Crystal record: VZnCd2Ga3 (C2/m)

This crystal was built from VZn3Ga3 (R-3m; itself a constructed crystal) by replacing 66.7% of the Zn by Cd in an ordered pattern.

Structure relaxed by r2SCAN in a DFT program. Relaxed separately: the hybrid HSE06, the machine-learned potential PET-MAD-S 1.6 and the hybrid HSEsol.

Computing times, on virtual CPUs of a shared AMD EPYC server
Method | k-points | One run
r2SCAN | 8×8×8 | 2 min on 1 CPU
r2SCAN+SOC | 8×8×8 | 3.7 min on 2 CPUs
HSE06 | 7×7×7 | 2.7 min on 6 CPUs
HSEsol | 7×7×7 | 2.4 min on 6 CPUs
PET-MAD-S 1.6 | n/a | under 1 s on 1 CPU
One run is the wall time to compute the 7-atom cell from scratch, at fixed geometry with those k-points, plus any analysis of its bands, orbitals and charges, which differs between methods.

HSE06 tends to make a metal's bands too wide and its moments too large, so a GGA is often nearer to measurement. HSEsol tends to make a metal's bands too wide and its moments too large, so a GGA is often nearer to measurement. HSEsol is HSE06's screened hybrid on PBEsol in place of PBE. The density of states is a broadened average over interpolated bands, and can be 20% or more from the value at the Fermi level itself.

Formation energy (eV/atom): r2SCAN gives −0.002, HSE06 gives −0.002, PET-MAD-S 1.6 gives 0.008
Volume per atom (Å³): r2SCAN gives 17.68, HSE06 gives 17.89, PET-MAD-S 1.6 gives 17.81, HSEsol gives 17.25
Bulk modulus (GPa): r2SCAN gives 91, HSE06 gives 88, PET-MAD-S 1.6 gives 84, HSEsol gives 98
Density of states within 0.4 eV of E_F (states/eV per atom): r2SCAN gives 0.35, HSE06 gives 0.29, HSEsol gives 0.27
Shear modulus (GPa): r2SCAN gives 51, HSE06 gives 47, PET-MAD-S 1.6 gives 41, HSEsol gives 53
Debye temperature from elasticity (K): r2SCAN gives 333, HSE06 gives 322, PET-MAD-S 1.6 gives 302, HSEsol gives 339

It has no band gap in r2SCAN. It has none in HSE06 or HSEsol either.

At 0 K, PBEsol in a DFT program finds a vibration that is very soft or unstable.

The crystal is monoclinic, C2/m (No. 12), with a = 9.232 Å, b = 5.534 Å, c = 5.733 Å, β = 122.3°. Its sites are V 2a (0, 0, 0); Cd 4f (1/4, 1/4, 1/2); Zn 2c (0, 0, 1/2); Ga 4e (1/4, 1/4, 0), 2b (0, 1/2, 0).